Relaxed structures: I41/a SrMoO4(112) on Pnma YF3(101)

1 cell of SrMoO4(112) on 1 of YF3(101), with [11-1] along [010]; the film is strained by +1.1% and −3.2% in the plane and +1.2% along its normal. The learned potential PET-MAD placed the film on the substrate, for up to three pairs of terminations. DFT then relaxed up to 6 Å on each side of the interface, with the rest of the substrate held and the rest of the film rigid, and the same atoms of each slab alone.

The strained slab of I41/a SrMoO4(112) alone (12 Mo, 48 O and 12 Sr atoms), relaxed in r2SCAN+rVV10:
72
Lattice="6.835 0 0 0 7.7075 0 0 0 33.6" pbc="T T F"
O 3.1 0.276 7.019
O 6.144 0.576 7.89
O 1.487 2.395 8.092
O 5.761 3.511 8.31
Mo 3.31 0.022 8.684
Mo 6.719 2.029 8.688
Sr 3.368 3.781 8.82
Sr 6.628 5.925 8.762
O 4.238 6.184 8.842
O 1.716 7.324 9.392
O 3.968 1.489 9.521
O 1.266 4.365 10.17
O 6.766 1.725 10.455
O 4.109 4.383 11.118
O 6.288 6.22 11.247
O 3.73 7.282 11.683
Sr 1.299 0.117 11.899
Sr 4.729 1.976 11.93
Mo 1.3 3.972 11.906
Mo 4.707 5.833 11.952
O 2.278 2.512 12.133
O 6.544 3.632 12.608
O 1.939 5.383 12.775
O 6.09 0.45 13.409
O 4.775 5.519 13.694
O 2.099 0.594 14.325
O 4.326 2.36 14.493
O 1.743 3.447 14.948
Mo 6.138 0.112 15.157
Mo 2.735 2.002 15.194
Sr 6.147 3.956 15.174
Sr 2.726 5.866 15.176
O 0.297 6.377 15.409
O 4.546 7.463 15.857
O 6.77 1.521 16.028
O 4.099 4.304 16.657
O 2.783 1.666 16.943
O 0.108 4.448 17.573
O 2.335 6.214 17.741
O 6.586 7.301 18.196
Sr 4.156 0.102 18.422
Sr 0.735 2.012 18.424
Mo 4.147 3.966 18.405
Mo 0.744 5.856 18.443
O 5.141 2.524 18.657
O 2.555 3.61 19.105
O 4.778 5.375 19.276
O 2.108 0.45 19.905
O 0.792 5.519 20.191
O 4.951 0.594 20.822
O 0.338 2.35 20.99
O 4.606 3.463 21.48
Mo 2.174 0.137 21.646
Mo 5.586 2.001 21.696
Sr 2.154 3.998 21.67
Sr 5.588 5.852 21.702
O 3.157 6.399 21.911
O 0.596 7.453 22.353
O 2.768 1.589 22.477
O 0.125 4.244 23.168
O 5.618 1.6 23.429
O 2.909 4.494 24.094
O 5.167 6.352 24.215
Sr 0.258 0.048 24.835
Sr 3.517 2.195 24.77
O 2.654 7.502 24.78
Mo 0.17 3.941 24.935
Mo 3.577 5.953 24.931
O 1.127 2.457 25.308
O 5.399 3.565 25.522
O 0.731 5.404 25.726
O 3.792 5.69 26.593
